Relaxed crystal structures

CaLaCu3 (Cmcm), relaxed in r2SCAN:
{"group": "Cmcm", "cell": {"a": 3.977, "b": 25.858, "c": 4.259}, "sites": [["Ca", "4c", 0, 0.2036, 0.25], ["La", "4c", 0, 0.9289, 0.25], ["Cu", "4c", 0, 0.3327, 0.25], ["Cu", "4c", 0, 0.524, 0.25], ["Cu", "4c", 0, 0.6191, 0.25]]}

La2Cu3 (Cmcm), relaxed in r2SCAN:
{"group": "Cmcm", "cell": {"a": 3.873, "b": 26.856, "c": 4.317}, "sites": [["La", "4c", 0, 0.069, 0.25], ["La", "4c", 0, 0.7983, 0.25], ["Cu", "4c", 0, 0.3846, 0.25], ["Cu", "4c", 0, 0.4769, 0.25], ["Cu", "4c", 0, 0.6642, 0.25]]}

Ca2Cu17 (R-3m), relaxed in r2SCAN:
{"group": "R-3m", "cell": {"a": 8.489, "c": 12.345}, "sites": [["Ca", "6c", 0, 0, 0.3425], ["Cu", "6c", 0, 0, 0.097], ["Cu", "9d", 0.5, 0, 0.5], ["Cu", "18f", 0.2933, 0, 0], ["Cu", "18h", 0.1646, 0.8354, 0.1782]]}

CaCu (P21/m), relaxed in r2SCAN:
{"group": "P2_1/m", "cell": {"a": 5.758, "b": 4.228, "c": 19.425, "beta": 94.47}, "sites": [["Ca", "2e", 0.0505, 0.25, 0.1716], ["Ca", "2e", 0.4347, 0.25, 0.7718], ["Ca", "2e", 0.6418, 0.25, 0.5719], ["Ca", "2e", 0.7399, 0.25, 0.972], ["Ca", "2e", 0.8498, 0.25, 0.3714], ["Cu", "2e", 0.1027, 0.25, 0.5115], ["Cu", "2e", 0.2481, 0.25, 0.9114], ["Cu", "2e", 0.3104, 0.25, 0.3113], ["Cu", "2e", 0.5574, 0.25, 0.1113], ["Cu", "2e", 0.8956, 0.25, 0.7115]]}
